Crystal record: K2Na2CuPdS4 (Cm)

K2Na2CuPdS4 was derived from KNaPdS2 (Cmc21; itself a constructed crystal) by replacing 50% of the Pd by Cu in an ordered pattern.

Our DFT code relaxed the cell in r2SCAN, with our DFT code's soft PAW datasets, plane waves to 500 eV, Gaussian smearing of 0.1 eV. A copy was also relaxed with PBEsol (our DFT code) and the machine-learned potential PET-OMAD-S.

Computing times, on virtual CPUs of a shared Intel Xeon server
Method | k-points | One run
r2SCAN (our DFT code) | 9×9×3 | 5.8 min on 2 CPUs
r2SCAN (VASP) | 9×9×3 | not given
PBEsol (our DFT code) | 9×9×3 | 2.6 min on 2 CPUs
r2SCAN (our DFT code, second run) | 9×9×3 | 7 min on 1 CPU
HSE06 (our DFT code) | 9×9×3 | 4.4 min on 8 CPUs
PET-OMAD-S | n/a | under 1 s on 1 CPU
PBEsol+DMFT (w2dynamics) | 10×10×4 | not given
One run is the wall time to compute the 10-atom cell from scratch, at fixed geometry with those k-points, plus any analysis of its bands, orbitals and charges, which differs between methods. DMFT's k-points and times are for primitive cells, which can have fewer atoms, and one run covers its bands and all the iterations of its loop.

The formation energy's elemental references include the S8 molecule. The density of states is a broadened average over interpolated bands, and can be 20% or more from the value at the Fermi level itself.

{"space_group": "Cm (No. 8)", "abc_angstrom": [11.183, 3.554, 11.172], "angles": [90, 90.85, 90], "sites": [["Na", "2a", 0.4259, 0, 0.2049], ["Na", "2a", 0.5678, 0, 0.706], ["S", "2a", 0.2741, 0, 0.7259], ["S", "2a", 0.7241, 0, 0.231], ["S", "2a", 0.4557, 0, 0.9416], ["S", "2a", 0.548, 0, 0.4393], ["K", "2a", 0.1762, 0, 0.9996], ["K", "2a", 0.8278, 0, 0.5021], ["Cu", "2a", 0.1339, 0, 0.335], ["Pd", "2a", 0.8664, 0, 0.8332]]}

Property | Method and value
Formation energy (eV/atom) | r2SCAN gives −0.953, PBEsol gives −0.814, PET-OMAD-S gives −0.814
Volume per atom (Å³) | r2SCAN gives 22.20, PBEsol gives 21.75, PET-OMAD-S gives 21.74
Bulk modulus (GPa) | PET-OMAD-S gives 36
Density of states within 0.4 eV of E_F (states/eV per atom) | r2SCAN gives 0.21, PBEsol gives 0.21

It has no band gap in r2SCAN, and the states at the Fermi level are mainly S p and Cu d. It has none in HSE06 either. Dynamical mean-field theory (PBEsol+DMFT in w2dynamics; U = 9.4 eV and J = 0.98 eV on Cu d; U = 5.1 eV and J = 0.7 eV on Pd d; a static U of 3 eV on S p) describes the paramagnet at 600 K. Such results depend on U and J, and some true Mott insulators stay metals. The paramagnet is a Fermi liquid. It has a mass enhancement of 1.0 and no large unscreened d moment.

At 0 K, PET-OMAD-S finds no imaginary vibration in a supercell of 40 atoms.